Relaxed structures: R-3m HgIn(01-12) on Im-3m Ir3Ge7(110)

6 cells of HgIn(01-12) on 2 of Ir3Ge7(110), with [4-1-3-1] along [001]; the film is strained by +4.0% and −3.5% in the plane and −0.2% along its normal. The learned potential PET-MAD placed the film on the substrate, for up to three pairs of terminations. DFT then relaxed up to 6 Å on each side of the interface, with the rest of the substrate held and the rest of the film rigid, and the same atoms of each slab alone.

The interface (56 Ge, 30 Hg, 30 In and 24 Ir atoms), relaxed in r2SCAN+rVV10:
140
Lattice="5.008 7.0824 0 -10.0161 7.0824 0 0 0 38.4" pbc="T T F"
Ge -6.131 4.335 6.563
Ge 1.381 4.335 6.563
Ge -6.377 9.805 6.572
Ge 1.135 9.805 6.572
Ge -0.813 2.28 8.031
Ge -1.696 4.811 8.036
Ge -7.606 7.074 8.036
Ge -4.926 7.09 8.031
Ge -0.094 7.074 8.036
Ge 2.586 7.09 8.031
Ge -3.317 9.362 8.031
Ge -4.2 11.893 8.036
Ir 1.677 2.371 8.291
Ir -4.181 4.712 8.29
Ir 3.331 4.712 8.29
Ir -0.827 9.453 8.291
Ge 1.211 4.452 9.61
Ge -6.224 9.709 9.611
Ge 1.288 9.709 9.611
Ge -1.293 11.535 9.61
Ge 0.82 1.162 10.224
Ge -3.327 5.92 10.225
Ge 4.185 5.92 10.225
Ge -1.684 8.244 10.224
Ir -1.69 1.194 10.285
Ir -8.328 5.891 10.292
Ir -0.816 5.891 10.292
Ir -4.194 8.277 10.285
Ge -1.253 3.543 11.119
Ge -6.26 7.085 11.121
Ge 1.252 7.085 11.121
Ge -3.757 10.626 11.119
Ir -3.306 2.338 12.212
Ge 1.666 2.356 12.243
Ir -6.71 4.745 12.212
Ge -4.17 4.727 12.243
Ir 0.802 4.745 12.212
Ge 3.342 4.727 12.243
Ir -5.81 9.42 12.212
Ge -0.838 9.438 12.243
Ge -1.252 0.885 12.763
Ge -8.764 6.197 12.763
Ge -1.252 6.197 12.763
Ge -3.756 7.968 12.763
Ir 0.806 1.138 14.298
Ge -2.501 3.549 14.28
Ge 0 3.532 14.286
Ge -5.841 5.905 14.29
Ir -3.31 5.941 14.294
Ge 1.674 5.907 14.287
Ir 4.2 5.944 14.301
Ir -1.698 8.226 14.298
Ge -6.686 8.252 14.27
Ge 0.828 8.259 14.28
Ge -5.002 10.635 14.27
Ge -2.509 10.625 14.291
Ge -8.789 6.215 15.83
Ge -1.266 6.205 15.803
Ge -3.737 7.96 15.802
Ge 3.773 7.951 15.818
Ir -3.272 2.315 16.312
Ge -4.219 4.672 16.334
Ir -6.763 4.783 16.345
Ir 0.765 4.771 16.328
Ir -5.769 9.389 16.282
Ge -8.297 9.494 16.335
Ge -0.798 9.505 16.33
Ge -6.709 11.735 16.333
Ge -1.272 3.54 17.42
Ge -6.282 7.12 17.431
Ge 1.228 7.104 17.424
Ge -3.808 10.646 17.429
Ir -4.133 8.253 18.24
Ge -3.369 5.909 18.332
Ir -0.903 5.92 18.255
Ir -8.411 5.99 18.295
Ir 3.371 8.234 18.263
Ge -1.652 8.282 18.339
Ge 0.82 1.249 18.374
Ge 4.13 5.881 18.36
In 1.387 4.375 19.234
In -1.267 11.443 19.248
Hg -3.711 2.736 19.425
Hg -6.35 9.507 19.698
In -3.081 9.28 20.643
Hg -4.707 11.829 20.616
In -1.686 4.812 20.653
Hg -4.677 6.604 20.678
In 2.637 6.966 20.657
Hg -0.335 7.543 20.684
Hg -0.367 2.192 20.839
In -7.752 7.137 20.768
In -4.511 3.829 22.095
Hg -6.671 9.455 23.032
Hg 3.479 5.542 23.083
In 0.74 3.852 23.166
Hg -6.665 5.741 23.248
Hg -1.539 9.009 23.202
In -3.944 10.986 23.249
In 0.691 6.911 23.285
In -4.302 7.617 23.34
In -9.428 7.7 23.297
Hg -2.331 2.105 23.42
Hg -2.207 5.364 23.46
In -0.864 2 26.094
Hg -3.368 3.771 26.094
Hg 1.64 3.771 26.094
In -5.872 5.542 26.094
In -0.864 5.542 26.094
Hg -8.376 7.312 26.094
Hg -3.368 7.312 26.094
Hg 1.64 7.312 26.094
In -5.872 9.083 26.094
In -0.864 9.083 26.094
Hg -3.368 10.853 26.094
In -5.872 12.624 26.094
Hg 0.129 2.004 28.945
In -2.338 3.779 28.871
In 2.67 3.779 28.871
Hg -4.878 5.545 28.945
Hg 0.129 5.545 28.945
In -7.346 7.32 28.871
In -2.338 7.32 28.871
In 2.67 7.32 28.871
Hg -4.878 9.086 28.945
Hg 0.129 9.086 28.945
In -2.338 10.861 28.871
Hg -4.878 12.627 28.945
In -3.367 5.577 31.597
In 1.641 5.577 31.597
In -8.375 9.118 31.597
In -3.367 9.118 31.597
In 1.641 9.118 31.597
In -3.367 12.66 31.597
Hg -0.862 3.804 31.908
Hg -5.87 7.345 31.908
Hg -0.862 7.345 31.908
Hg 4.146 7.345 31.908
Hg -5.87 10.886 31.908
Hg -0.862 10.886 31.908

The strained slab of R-3m HgIn(01-12) alone (30 Hg and 30 In atoms), relaxed in r2SCAN+rVV10:
60
Lattice="5.008 7.0824 0 -10.0161 7.0824 0 0 0 25.6" pbc="T T F"
Hg -1.002 3.662 6.977
Hg -6.01 7.204 6.977
Hg -1.002 7.204 6.977
Hg 4.006 7.204 6.977
Hg -6.01 10.745 6.977
Hg -1.002 10.745 6.977
In -3.497 5.41 7.334
In 1.511 5.41 7.334
In -8.505 8.952 7.334
In -3.497 8.952 7.334
In 1.511 8.952 7.334
In -3.497 12.493 7.334
Hg -1.961 1.877 9.944
Hg -6.969 5.419 9.944
Hg -1.961 5.419 9.944
Hg 3.047 5.419 9.944
Hg -6.969 8.96 9.944
Hg -1.961 8.96 9.944
In -4.485 3.645 9.987
In 0.523 3.645 9.987
In -9.493 7.186 9.987
In -4.485 7.186 9.987
In 0.523 7.186 9.987
In -4.485 10.727 9.987
In -0.984 1.909 12.796
Hg -3.488 3.68 12.796
Hg 1.52 3.68 12.796
In -5.992 5.451 12.796
In -0.984 5.451 12.796
Hg -8.496 7.221 12.796
Hg -3.488 7.221 12.796
Hg 1.52 7.221 12.796
In -5.992 8.992 12.796
In -0.984 8.992 12.796
Hg -3.488 10.763 12.796
In -5.992 12.533 12.796
Hg 0.009 1.913 15.647
In -2.458 3.688 15.572
In 2.55 3.688 15.572
Hg -4.999 5.454 15.647
Hg 0.009 5.454 15.647
In -7.466 7.229 15.572
In -2.458 7.229 15.572
In 2.55 7.229 15.572
Hg -4.999 8.995 15.647
Hg 0.009 8.995 15.647
In -2.458 10.77 15.572
Hg -4.999 12.537 15.647
In -3.487 5.487 18.298
In 1.521 5.487 18.298
In -8.495 9.028 18.298
In -3.487 9.028 18.298
In 1.521 9.028 18.298
In -3.487 12.569 18.298
Hg -0.982 3.713 18.609
Hg -5.99 7.254 18.609
Hg -0.982 7.254 18.609
Hg 4.026 7.254 18.609
Hg -5.99 10.795 18.609
Hg -0.982 10.795 18.609

The interface (56 Ge, 30 Hg, 30 In and 24 Ir atoms), relaxed in r2SCAN+rVV10:
140
Lattice="5.008 7.0824 0 -10.0161 7.0824 0 0 0 38.4" pbc="T T F"
Ge -1.252 3.545 6.611
Ge -3.756 10.628 6.611
Ge -4.311 4.76 7.406
Ge 3.201 4.76 7.406
Ge -8.221 9.366 7.373
Ge -0.709 9.366 7.373
Ir -3.167 2.456 7.533
Ir 0.668 4.623 7.532
Ir -5.671 9.538 7.533
Ir -1.836 11.705 7.532
Ge -8.867 6.427 7.729
Ge -1.355 6.427 7.729
Ge -3.676 7.758 7.763
Ge 3.837 7.758 7.763
Ge -5.862 5.899 9.432
Ge 1.65 5.899 9.432
Ge -6.672 8.267 9.432
Ge 0.84 8.267 9.432
Ge -0.013 3.482 9.53
Ge -2.49 3.593 9.537
Ge -2.517 10.565 9.53
Ge -4.994 10.676 9.537
Ir 0.805 1.139 9.615
Ir -3.318 5.937 9.607
Ir 4.194 5.937 9.607
Ir -1.699 8.221 9.615
Ge -1.224 6.173 10.991
Ge -3.79 7.982 10.993
Ge 3.722 7.982 10.993
Ge -3.728 13.255 10.991
Ir -6.713 4.748 11.597
Ge -4.196 4.721 11.565
Ir 0.8 4.748 11.597
Ge 3.317 4.721 11.565
Ge -8.328 9.442 11.566
Ir -5.809 9.416 11.6
Ge -0.816 9.442 11.566
Ir 1.703 9.416 11.6
Ge -1.252 3.541 12.574
Ge -6.26 7.082 12.574
Ge 1.252 7.082 12.574
Ge -3.756 10.624 12.574
Ir -1.701 1.209 13.556
Ge -3.334 5.913 13.594
Ir -0.807 5.876 13.562
Ge -9.182 8.254 13.594
Ir -4.209 8.293 13.588
Ge -1.681 8.265 13.602
Ir -3.312 12.949 13.573
Ge -5.836 12.991 13.584
Ge -3.744 2.663 14.128
Ge 1.238 4.421 14.133
Ge -6.247 9.746 14.137
Ge -1.277 11.502 14.128
Ir 1.692 2.396 15.63
Ir -4.206 4.673 15.606
Ir 3.31 4.68 15.592
Ge -7.528 7.09 15.647
Ge -5.044 7.053 15.643
Ge -0.005 7.098 15.62
Ge 2.494 7.061 15.618
Ir -0.822 9.494 15.628
Ge -0.842 2.334 15.654
Ge -1.651 4.712 15.658
Ge -3.373 9.419 15.72
Ge -4.169 11.81 15.699
Ge 1.31 4.386 17.289
Ge -6.316 9.784 17.252
Ge 1.193 9.769 17.298
Ge -1.223 11.484 17.268
Ge -3.232 5.927 17.64
Ge 0.776 1.189 17.704
Ir -8.219 5.913 17.714
Ir -0.672 5.877 17.654
Ir -4.392 8.221 17.71
Ge -1.75 8.273 17.718
Ir 3.218 8.271 17.657
Ge -5.786 13.014 17.66
Ge 1.055 7.389 18.687
Ge -6.214 6.925 18.849
In -1.339 3.533 18.971
Hg -3.666 10.552 19.135
Hg -4.406 4.433 19.626
In 2.823 4.41 19.638
In -0.563 9.031 20.338
Hg 0.975 2.018 20.403
In -3.367 7.739 20.392
Hg -0.835 5.956 20.544
Hg 3.173 7.506 20.495
In -3.927 13.119 20.469
Hg -5.981 9.165 20.757
In -5.923 6.055 21.555
Hg -2.403 3.531 21.768
Hg 1.637 5.265 22.234
Hg 4.758 6.781 23.095
In 0.154 2.864 23.159
Hg -7.387 8 23.242
Hg -0.479 9.825 23.166
In -6.004 10.887 23.172
In -2.931 11.621 23.211
In 2.081 8.157 23.306
Hg -3.626 8.617 23.256
In -0.807 6.622 23.366
In -3.767 5.525 23.469
In -0.278 0.496 26.001
Hg -2.782 2.267 26.001
Hg 0.557 3.447 26.001
In -5.286 4.037 26.001
In -1.947 5.218 26.001
Hg -7.79 5.808 26.001
In 1.392 6.398 26.001
Hg -4.451 6.989 26.001
Hg -1.112 8.169 26.001
In -6.955 8.759 26.001
In -3.616 9.94 26.001
Hg -6.12 11.71 26.001
In -3.118 3.24 28.778
In 0.221 4.421 28.778
In 3.56 5.601 28.778
In -8.126 6.782 28.778
In -4.787 7.962 28.778
In -1.448 9.143 28.778
Hg -0.606 1.434 28.853
Hg -5.614 4.975 28.853
Hg -2.275 6.156 28.853
Hg 1.064 7.336 28.853
Hg -7.283 9.697 28.853
Hg -3.944 10.877 28.853
In -1.079 2.87 31.504
In 2.26 4.05 31.504
In -6.087 6.411 31.504
In -2.748 7.592 31.504
In 0.59 8.772 31.504
In -4.418 12.313 31.504
Hg -3.586 4.641 31.815
Hg -0.247 5.821 31.815
Hg 3.091 7.002 31.815
Hg -8.594 8.182 31.815
Hg -5.256 9.362 31.815
Hg -1.917 10.543 31.815

The interface (56 Ge, 30 Hg, 30 In and 24 Ir atoms), relaxed in r2SCAN+rVV10:
140
Lattice="5.008 7.0824 0 -10.0161 7.0824 0 0 0 38.4" pbc="T T F"
Ge 0.786 1.124 6.609
Ge -3.304 5.966 6.604
Ge 4.208 5.966 6.604
Ge -1.718 8.207 6.609
Ir -0.914 5.951 6.927
Ir -4.11 8.215 6.925
Ir 3.402 8.215 6.925
Ir -3.418 13.033 6.927
Ge -1.263 3.543 7.469
Ge -6.267 7.082 7.468
Ge 1.245 7.082 7.468
Ge -3.767 10.625 7.469
Ge 1.718 2.435 8.581
Ge -4.228 4.65 8.578
Ge 3.284 4.65 8.578
Ge -0.786 9.517 8.581
Ir -3.275 2.315 8.748
Ir -6.748 4.773 8.747
Ir 0.764 4.773 8.747
Ir -5.779 9.397 8.748
Ge -1.274 6.206 9.263
Ge -3.741 7.951 9.261
Ge 3.771 7.951 9.261
Ge -3.778 13.289 9.263
Ge 0.002 3.528 10.722
Ge -2.509 3.552 10.727
Ge -5.831 5.902 10.727
Ge 1.681 5.902 10.727
Ge -6.693 8.261 10.724
Ge 0.819 8.261 10.724
Ge -5.013 10.635 10.727
Ge -2.502 10.611 10.722
Ir 0.801 1.136 10.786
Ir -3.309 5.947 10.789
Ir 4.203 5.947 10.789
Ir -1.703 8.219 10.786
Ge -1.252 0.885 12.289
Ge -8.764 6.197 12.289
Ge -1.252 6.197 12.289
Ge -3.756 7.968 12.289
Ge -4.179 4.714 12.795
Ir 0.793 4.744 12.836
Ge -8.334 9.447 12.779
Ge -0.825 9.46 12.782
Ge -6.684 11.777 12.768
Ir -3.298 2.334 12.859
Ir -6.715 4.75 12.865
Ir -5.798 9.403 12.858
Ge -1.253 3.54 13.847
Ge -6.252 7.08 13.845
Ge 1.253 7.079 13.829
Ge -3.757 10.621 13.843
Ge 0.823 1.175 14.807
Ir -8.321 5.885 14.826
Ge -3.332 5.896 14.841
Ir -0.809 5.881 14.804
Ir -4.188 8.273 14.837
Ge -1.663 8.261 14.802
Ir 3.312 8.269 14.819
Ge -5.837 12.975 14.772
Ge 1.227 4.43 15.32
Ge -3.72 2.654 15.383
Ge -6.265 4.46 15.396
Ge -6.238 9.684 15.389
Ir -6.727 11.728 16.707
Ir 1.669 2.413 16.771
Ir -4.192 4.686 16.835
Ir -0.779 9.493 16.773
Ge -0.791 2.308 16.949
Ge 2.607 6.984 16.926
Ge 0.018 7.137 16.856
Ge -7.552 7.159 16.897
Ge -3.236 9.485 16.887
Ge -4.286 11.862 16.929
Ge -1.688 4.786 16.973
Ge -4.964 7.049 16.957
Ge 1.287 4.453 18.356
Ge 1.089 9.802 18.598
Ge -1.067 11.247 18.623
Ge -6.492 10.27 18.754
Hg -1.459 7.545 19.242
In -4.32 8.635 19.312
Hg 3.329 8.08 19.385
In -3.289 12.834 19.353
In -3.523 5.556 19.493
In -8.766 8.697 19.508
Hg -1.142 3.947 20.276
In 1.031 6.428 20.404
Hg -5.938 12.244 20.615
Hg -6.002 6.884 20.81
In -0.494 9.619 21.01
Hg -3.382 10.538 21.218
Hg 1.079 2.514 22.329
In 3.61 7.874 22.317
Hg -3.777 5.625 22.598
In -1.2 4.208 23.224
Hg 1.336 5.982 23.229
In -1.353 7.481 23.168
Hg 1.302 9.563 23.232
In -6.42 10.886 23.229
In -1.52 11.62 23.232
Hg -4.113 8.717 23.306
Hg -4.377 13.083 23.335
In -6.933 7.684 23.407
Hg -0.293 0.492 25.963
In -2.797 2.263 25.963
Hg -5.301 4.034 25.963
Hg -0.293 4.034 25.963
In -7.805 5.804 25.963
In -2.797 5.804 25.963
In 2.211 5.804 25.963
Hg -5.301 7.575 25.963
Hg -0.293 7.575 25.963
In -7.805 9.345 25.963
In -2.797 9.345 25.963
Hg -5.301 11.116 25.963
In -4.271 4.041 28.74
In 0.737 4.041 28.74
In -9.279 7.582 28.74
In -4.271 7.582 28.74
In 0.737 7.582 28.74
In -4.271 11.124 28.74
Hg -1.804 2.266 28.815
Hg -6.812 5.808 28.815
Hg -1.804 5.808 28.815
Hg 3.204 5.808 28.815
Hg -6.812 9.349 28.815
Hg -1.804 9.349 28.815
In -0.292 2.299 31.466
In -5.3 5.84 31.466
In -0.292 5.84 31.466
In -5.3 9.381 31.466
In -0.292 9.381 31.466
In -5.3 12.922 31.466
Hg -2.795 4.066 31.777
Hg 2.213 4.066 31.777
Hg -7.803 7.608 31.777
Hg -2.795 7.608 31.777
Hg 2.213 7.608 31.777
Hg -2.795 11.149 31.777
